Relaxed structures: P63/mmc PtSb(10-11) on P6/mmm YSi2(10-10)

3 cells of PtSb(10-11) on 5 of YSi2(10-10), with [01-1-1] along [1-21-6]; the film is strained by +1.1% and −2.8% in the plane and +1.8% along its normal. The learned potential PET-MAD placed the film on the substrate, for up to three pairs of terminations. DFT then relaxed up to 6 Å on each side of the interface, with the rest of the substrate held and the rest of the film rigid, and the same atoms of each slab alone.

The interface (24 Pt, 24 Sb, 40 Si and 20 Y atoms), relaxed in r2SCAN+rVV10:
108
Lattice="-7.9507 4.0667 0 -3.9753 -8.1334 0 0 0 38.4" pbc="T T F"
Si -9.938 -4.069 6.819
Si -5.963 -4.069 6.819
Si -1.988 -4.069 6.819
Si -5.963 -0.002 6.819
Si -1.988 -0.002 6.819
Y -7.95 -6.099 7.904
Y -3.975 -6.099 7.904
Y -7.95 -2.033 7.904
Y -3.975 -2.033 7.904
Y -7.95 2.034 7.904
Si -9.937 -4.069 9.097
Si -5.961 -4.069 9.097
Si -9.937 -0.002 9.097
Si -5.961 -0.002 9.097
Si -1.986 -0.002 9.097
Si -5.962 -6.104 10.298
Si -9.937 -2.037 10.298
Si -5.962 -2.037 10.298
Si -1.987 -2.037 10.298
Si -5.962 2.03 10.298
Y -7.952 -4.068 11.5
Y -3.976 -4.068 11.5
Y -7.952 -0.001 11.5
Y -3.976 -0.001 11.5
Y -0.001 -0.001 11.5
Si -5.963 -6.1 12.614
Si -9.938 -2.033 12.614
Si -5.963 -2.033 12.614
Si -1.988 -2.033 12.614
Si -5.963 2.033 12.614
Si -9.938 -4.067 13.788
Si -5.963 -4.067 13.788
Si -1.988 -4.067 13.788
Si -5.963 0 13.788
Si -1.988 0 13.788
Y -7.947 -6.098 14.948
Y -3.993 -6.095 14.918
Y -7.948 -2.039 14.907
Y -3.959 -2.037 14.907
Y -7.928 2.027 14.925
Si -5.966 -4.09 16.119
Si -9.925 -4.015 16.106
Si -9.952 -0.053 16.096
Si -5.938 -0.028 16.089
Si -1.964 0.052 16.112
Si -1.984 -2.055 17.201
Si -5.928 2.031 17.229
Si -5.921 -2.033 17.304
Si -5.952 -6.098 17.405
Si -9.946 -2.025 17.376
Y -11.882 -4.064 18.349
Y -4.01 -4.096 18.348
Y -7.948 -0.044 18.318
Y -7.912 -3.998 18.37
Y -3.934 0.022 18.358
Si -2.07 -1.889 19.535
Si -5.866 2.119 19.548
Si -6.05 -2.07 19.668
Si -5.623 -6.239 19.837
Si -9.853 -2.068 19.766
Pt -7.78 -5.883 20.642
Pt -7.928 1.845 20.578
Pt -2.298 -3.939 20.698
Pt -5.772 -0.031 20.801
Sb -7.383 -3.486 21.891
Sb -3.612 -1.656 21.899
Sb -11.441 -4.246 22.101
Pt -9.7 -2.145 22.248
Sb -4.277 -5.063 22.307
Pt -1.969 0.883 22.26
Sb -8.082 -0.007 22.502
Sb -4.634 1.295 22.881
Pt -5.306 -2.966 23.615
Pt -1.327 -1.531 23.636
Pt -9.326 -4.402 23.799
Sb -9.895 -2.028 25.051
Sb -5.939 -0.819 25.089
Sb -1.942 0.699 25.058
Pt -8.427 0.327 25.17
Pt -4.438 -5.095 25.255
Sb -3.064 -2.752 25.424
Sb -7.019 -4.112 25.494
Pt -4.503 1.732 25.494
Sb -7.113 2.654 25.557
Pt -3.825 -7.282 26.823
Pt -7.8 -1.859 26.823
Pt -3.825 -0.504 26.823
Sb -4.563 -5.035 28.153
Sb -8.538 0.387 28.153
Sb -4.563 1.743 28.153
Pt -7.097 -4.032 28.383
Pt -3.122 -2.676 28.383
Pt -7.097 2.746 28.383
Sb -9.631 -3.052 28.549
Sb -5.656 -1.697 28.549
Sb -1.68 -0.341 28.549
Pt -6.402 -6.224 29.896
Pt -2.426 -4.869 29.896
Pt -6.402 0.554 29.896
Sb -7.111 -3.952 31.199
Pt -9.613 -3.12 31.177
Sb -3.136 -2.596 31.199
Pt -5.638 -1.764 31.177
Pt -1.662 -0.409 31.177
Sb -7.111 2.826 31.199
Sb -4.202 -6.207 31.619
Sb -8.177 -0.785 31.619
Sb -4.202 0.571 31.619

The strained slab of P63/mmc PtSb(10-11) alone (24 Pt and 24 Sb atoms), relaxed in r2SCAN+rVV10:
48
Lattice="-7.9507 4.0667 0 -3.9753 -8.1334 0 0 0 24" pbc="T T F"
Pt -2.502 -3.908 6.802
Sb -7.481 -2.596 6.795
Pt -6.804 1.418 6.822
Sb -3.345 -1.669 7.633
Sb -7.398 3.743 7.626
Sb -4.343 -5.24 8.017
Pt -6.84 -4.712 8.016
Pt -9.788 -2.215 8.014
Pt -5.892 -0.878 8.023
Sb -4.531 1.473 8.026
Pt -1.936 0.67 8.144
Sb -8.395 0.079 8.306
Pt -9.255 -4.422 9.471
Pt -5.096 -3.008 9.469
Pt -1.236 -1.646 9.508
Sb -9.863 -2.16 10.744
Pt -4.413 -5.255 10.826
Sb -5.909 -0.811 10.75
Sb -1.944 0.6 10.803
Pt -4.498 1.498 10.834
Pt -8.452 0.242 11.037
Sb -7.005 -4.237 11.121
Sb -3.061 -2.843 11.205
Sb -7.011 2.593 11.201
Pt -3.785 -7.33 12.502
Pt -7.76 -1.908 12.502
Pt -3.785 -0.552 12.502
Sb -4.523 -5.084 13.832
Sb -8.498 0.338 13.832
Sb -4.523 1.694 13.832
Pt -7.057 -4.08 14.061
Pt -3.082 -2.725 14.061
Pt -7.057 2.698 14.061
Sb -9.591 -3.101 14.228
Sb -5.615 -1.746 14.228
Sb -1.64 -0.39 14.228
Pt -6.362 -6.273 15.575
Pt -10.337 -0.851 15.575
Pt -6.361 0.505 15.575
Sb -7.071 -4.001 16.878
Pt -9.572 -3.168 16.856
Sb -3.096 -2.645 16.878
Pt -5.597 -1.813 16.856
Pt -1.622 -0.457 16.856
Sb -7.071 2.777 16.878
Sb -4.162 -6.256 17.298
Sb -8.137 -0.833 17.298
Sb -4.162 0.522 17.298

The interface (24 Pt, 24 Sb, 40 Si and 20 Y atoms), relaxed in r2SCAN+rVV10:
108
Lattice="-7.9507 4.0667 0 -3.9753 -8.1334 0 0 0 38.4" pbc="T T F"
Si -9.938 -4.069 6.623
Si -5.963 -4.069 6.623
Si -1.988 -4.069 6.623
Si -5.963 -0.002 6.623
Si -1.988 -0.002 6.623
Y -7.95 -6.099 7.708
Y -3.975 -6.099 7.708
Y -7.95 -2.033 7.708
Y -3.975 -2.033 7.708
Y -7.95 2.034 7.708
Si -9.937 -4.069 8.901
Si -5.961 -4.069 8.901
Si -9.937 -0.002 8.901
Si -5.961 -0.002 8.901
Si -1.986 -0.002 8.901
Si -5.962 -6.104 10.102
Si -9.937 -2.037 10.102
Si -5.962 -2.037 10.102
Si -1.987 -2.037 10.102
Si -5.962 2.03 10.102
Y -7.952 -4.068 11.303
Y -3.976 -4.068 11.303
Y -7.952 -0.001 11.303
Y -3.976 -0.001 11.303
Y -0.001 -0.001 11.303
Si -5.963 -6.1 12.418
Si -9.938 -2.033 12.418
Si -5.963 -2.033 12.418
Si -1.988 -2.033 12.418
Si -5.963 2.033 12.418
Si -9.938 -4.067 13.592
Si -5.963 -4.067 13.592
Si -1.988 -4.067 13.592
Si -5.963 0 13.592
Si -1.988 0 13.592
Y -7.936 -6.093 14.711
Y -3.984 -6.096 14.718
Y -7.952 -2.041 14.727
Y -3.966 -2.031 14.713
Y -7.956 2.042 14.726
Si -5.958 -4.091 15.904
Si -9.938 -4.046 15.899
Si -9.925 0.006 15.9
Si -5.972 -0.009 15.916
Si -2.011 0.039 15.919
Si -5.927 -2.053 17.062
Si -9.966 -2.014 17.105
Si -1.957 -2.029 17.115
Si -5.926 2.048 17.057
Si -5.954 -6.063 17.188
Y -3.995 -8.1 18.135
Y -7.885 -4.027 18.205
Y -3.937 -4.017 18.152
Y -7.973 -0.046 18.205
Y -3.961 0.052 18.16
Si -9.886 -2.068 19.444
Si -5.894 -1.819 19.391
Si -1.998 -1.815 19.425
Si -6.268 1.898 19.36
Si -5.852 -6.099 19.637
Pt -9.899 -4.218 20.465
Pt -5.782 -3.821 20.554
Sb -4.197 1.739 21.176
Sb -3.295 -4.927 21.41
Sb -7.485 0.07 21.406
Pt -1.798 -2.557 21.644
Sb -4.368 -1.847 21.915
Sb -0.323 -0.296 21.918
Sb -8.069 -3.107 21.957
Pt -5.584 -6.096 22.117
Pt -5.417 0.336 23.08
Pt -9.269 -0.979 23.232
Sb -5.891 -4.384 24.305
Sb -5.966 2.567 24.419
Sb -1.956 -2.737 24.453
Pt -8.391 -3.255 24.625
Pt -4.572 -1.897 24.646
Pt -0.512 -0.387 24.601
Sb -3.094 0.493 24.783
Sb -10.954 -2.264 24.93
Sb -7.068 -0.873 24.917
Pt -3.795 -4.043 26.14
Pt -7.764 -5.401 26.16
Pt -7.743 1.434 26.182
Sb -8.498 -3.095 27.443
Sb -4.522 -1.739 27.443
Sb -0.547 -0.384 27.443
Pt -3.111 -6.189 27.674
Pt -7.087 -0.767 27.674
Pt -3.111 0.588 27.674
Sb -5.646 -5.185 27.901
Sb -9.621 0.237 27.901
Sb -5.646 1.592 27.901
Pt -10.253 -4.262 29.193
Pt -6.277 -2.906 29.193
Pt -2.302 -1.551 29.193
Sb -3.263 -6.119 30.46
Sb -7.239 -0.697 30.46
Sb -3.263 0.659 30.46
Pt -5.87 -5.153 30.659
Pt -1.895 -3.798 30.659
Pt -5.87 1.625 30.659
Sb -8.33 -4.377 31.207
Sb -4.354 -3.021 31.207
Sb -8.33 2.401 31.207
Pt -5.026 -7.452 31.796
Pt -9.002 -2.03 31.796
Pt -5.026 -0.675 31.796

The strained slab of P63/mmc PtSb(10-11) alone (24 Pt and 24 Sb atoms), relaxed in r2SCAN+rVV10:
48
Lattice="-7.9507 4.0667 0 -3.9753 -8.1334 0 0 0 24" pbc="T T F"
Sb -3.425 -5.073 6.762
Sb -7.401 0.35 6.762
Sb -3.425 1.705 6.762
Sb -8.464 -3.296 7.167
Sb -4.489 -1.941 7.168
Sb -0.514 -0.585 7.168
Pt -5.97 -4.131 7.299
Pt -1.995 -2.776 7.299
Pt -5.97 2.646 7.299
Pt -5.167 -6.464 8.492
Pt -9.142 -1.042 8.492
Pt -5.167 0.314 8.492
Sb -5.91 -4.235 9.903
Sb -1.935 -2.879 9.903
Sb -5.91 2.543 9.903
Pt -8.445 -3.251 9.977
Pt -4.47 -1.896 9.978
Pt -0.495 -0.54 9.978
Sb -10.987 -2.221 10.206
Sb -7.012 -0.866 10.206
Sb -3.036 0.49 10.206
Pt -7.75 -5.372 11.596
Pt -3.775 -4.016 11.596
Pt -7.75 1.406 11.596
Sb -8.483 -3.085 12.867
Sb -4.508 -1.73 12.867
Sb -0.532 -0.374 12.867
Pt -3.097 -6.18 13.097
Pt -7.072 -0.758 13.097
Pt -3.097 0.598 13.097
Sb -5.631 -5.176 13.325
Sb -9.606 0.246 13.325
Sb -5.631 1.602 13.325
Pt -10.238 -4.252 14.617
Pt -6.263 -2.897 14.617
Pt -2.287 -1.541 14.617
Sb -3.249 -6.11 15.883
Sb -7.224 -0.688 15.883
Sb -3.249 0.668 15.883
Pt -5.855 -5.144 16.082
Pt -1.88 -3.788 16.082
Pt -5.855 1.634 16.082
Sb -8.315 -4.368 16.63
Sb -4.34 -3.012 16.63
Sb -8.315 2.41 16.63
Pt -5.011 -7.443 17.22
Pt -8.987 -2.021 17.22
Pt -5.011 -0.665 17.22
